Relaxed point defects in Ce2O2As (P63/mmc)

Each is one defect in a periodic cell, named by the atoms that it adds and removes. Nearby atoms may have rearranged, and its site needn't be the most stable one. Unless it was free, the lattice is the bulk crystal's, which may come from another functional.

One interstitial He atom (As12Ce24HeO24, net moment 0.1 μB), relaxed in r2SCAN with the lattice free:
61
Lattice="9.9349 -3.4416 0.0001 -5.9609 3.4413 14.0339 1.987 -10.3245 -14.0339" pbc="T T T"
O 9.936 -12.618 -13.211
Ce 7.949 -11.471 -12.554
As 5.965 -10.324 -10.558
Ce 7.952 -11.47 -8.561
Ce 1.987 -8.012 -8.567
Ce 5.962 -8.029 -8.558
O 4.002 -9.162 -7.905
O 7.949 -9.177 -7.9
O 7.942 -11.467 -6.188
O 1.988 -7.999 -6.19
O 5.97 -8.033 -6.182
O 9.936 -8.029 -6.195
Ce 3.991 -9.169 -5.528
Ce 7.953 -9.177 -5.532
Ce 1.989 -5.735 -5.537
As 5.965 -10.324 -3.536
As 0.001 -6.88 -3.536
As 3.975 -6.882 -3.537
As 7.951 -6.884 -3.536
As 1.985 -3.44 -3.537
Ce 3.975 -9.177 -1.543
Ce -1.986 -5.735 -1.541
Ce 1.988 -5.735 -1.543
Ce 5.963 -5.734 -1.543
Ce 0.001 -2.293 -1.541
O 1.988 -8.03 -0.884
O 5.962 -8.029 -0.884
O 0.001 -4.588 -0.883
O 3.976 -4.587 -0.885
O 7.949 -4.587 -0.884
O -1.986 -5.735 0.823
O 1.989 -5.735 0.821
O 5.963 -5.735 0.822
O 0.001 -2.293 0.823
O 3.975 -2.293 0.822
Ce 5.962 -8.03 1.482
Ce 0.001 -4.588 1.481
Ce 3.976 -4.588 1.48
Ce 7.95 -4.587 1.482
Ce 1.988 -1.146 1.482
As 3.974 -6.881 3.474
As -1.986 -3.441 3.476
As 1.989 -3.442 3.475
As 5.96 -3.44 3.475
As 0.002 0.001 3.484
Ce 3.972 -4.588 5.471
Ce -2.002 -1.154 5.467
Ce 2.006 -1.156 5.468
O -3.981 -2.289 6.121
O 0.002 -2.323 6.129
O 3.982 -2.297 6.127
O -2.011 1.163 6.128
He 0.001 0.001 6.986
O -2.012 -1.16 7.844
O 2.014 -1.161 7.845
Ce 0.002 -2.311 8.505
Ce 3.972 -2.294 8.499
Ce -2.003 1.158 8.505
As 0 0.001 10.488
Ce -1.985 1.148 12.491
O -3.973 2.295 13.151
